Relaxed crystal structures

ScNb2Os4Al (P4/mmm), relaxed in r2SCAN:
{"group": "P4/mmm", "cell": {"a": 4.443, "c": 6.276}, "sites": [["Sc", "1a", 0, 0, 0], ["Nb", "1c", 0.5, 0.5, 0], ["Nb", "1b", 0, 0, 0.5], ["Os", "4i", 0, 0.5, 0.2541], ["Al", "1d", 0.5, 0.5, 0.5]]}

ScTiTaOs4Al (P4/mmm), relaxed in r2SCAN:
{"group": "P4/mmm", "cell": {"a": 4.408, "c": 6.211}, "sites": [["Sc", "1a", 0, 0, 0], ["Ta", "1c", 0.5, 0.5, 0], ["Ti", "1b", 0, 0, 0.5], ["Os", "4i", 0, 0.5, 0.2566], ["Al", "1d", 0.5, 0.5, 0.5]]}

ScTiTaOs4Al (P4/mmm), relaxed in PBEsol:
{"group": "P4/mmm", "cell": {"a": 4.387, "c": 6.181}, "sites": [["Sc", "1a", 0, 0, 0], ["Ta", "1c", 0.5, 0.5, 0], ["Ti", "1b", 0, 0, 0.5], ["Os", "4i", 0, 0.5, 0.2566], ["Al", "1d", 0.5, 0.5, 0.5]]}

Sc2Re3Al (P63/mmc), relaxed in r2SCAN:
{"group": "P6_3/mmc", "cell": {"a": 5.22, "c": 8.665}, "sites": [["Sc", "4f", "1/3", "2/3", 0.0664], ["Re", "6h", 0.8292, 0.6584, 0.25], ["Al", "2a", 0, 0, 0]]}

ScHfRe3Al (P63mc), relaxed in r2SCAN:
{"group": "P6_3mc", "cell": {"a": 5.229, "c": 8.577}, "sites": [["Sc", "2b", "1/3", "2/3", 0.066], ["Hf", "2b", "1/3", "2/3", 0.4334], ["Re", "6c", 0.8293, 0.1707, 0.2512], ["Al", "2a", 0, 0, 0.0019]]}

ScTaRe3Al (P63mc), relaxed in r2SCAN:
{"group": "P6_3mc", "cell": {"a": 5.192, "c": 8.45}, "sites": [["Sc", "2b", "1/3", "2/3", 0.066], ["Ta", "2b", "1/3", "2/3", 0.433], ["Re", "6c", 0.8293, 0.1707, 0.2535], ["Al", "2a", 0, 0, 0.0053]]}

ScHfRe3Al (P63mc), relaxed in PBEsol:
{"group": "P6_3mc", "cell": {"a": 5.197, "c": 8.541}, "sites": [["Sc", "2b", "1/3", "2/3", 0.066], ["Hf", "2b", "1/3", "2/3", 0.4338], ["Re", "6c", 0.8297, 0.1703, 0.2514], ["Al", "2a", 0, 0, 0.0022]]}

ScZrRe3Al (P63mc), relaxed in PBEsol:
{"group": "P6_3mc", "cell": {"a": 5.199, "c": 8.597}, "sites": [["Sc", "2b", "1/3", "2/3", 0.066], ["Zr", "2b", "1/3", "2/3", 0.4342], ["Re", "6c", 0.83, 0.17, 0.2511], ["Al", "2a", 0, 0, 0.002]]}

Sc2Hf4Re9Al3 (R-3m), relaxed in r2SCAN:
{"group": "R-3m", "cell": {"a": 5.227, "c": 38.613}, "sites": [["Sc", "6c", 0, 0, 0.2632], ["Hf", "6c", 0, 0, 0.0411], ["Hf", "6c", 0, 0, 0.1819], ["Re", "9e", 0.5, 0, 0], ["Re", "18h", 0.5034, 0.4966, 0.2219], ["Al", "3b", 0, 0, 0.5], ["Al", "6c", 0, 0, 0.3894]]}

ScHfRe3Al (P-3m1), relaxed in r2SCAN:
{"group": "P-3m1", "cell": {"a": 5.232, "c": 8.584}, "sites": [["Sc", "2d", "1/3", "2/3", 0.0641], ["Hf", "2d", "1/3", "2/3", 0.4312], ["Re", "6i", 0.8293, 0.1707, 0.2524], ["Al", "1a", 0, 0, 0], ["Al", "1b", 0, 0, 0.5]]}

ScHfRe3Al (R3m), relaxed in r2SCAN:
{"group": "R3m", "cell": {"a": 5.221, "c": 12.945}, "sites": [["Sc", "3a", 0, 0, 0.877], ["Hf", "3a", 0, 0, 0.1197], ["Re", "9b", 0.5, 0.5, -0.0003], ["Al", "3a", 0, 0, 0.5003]]}
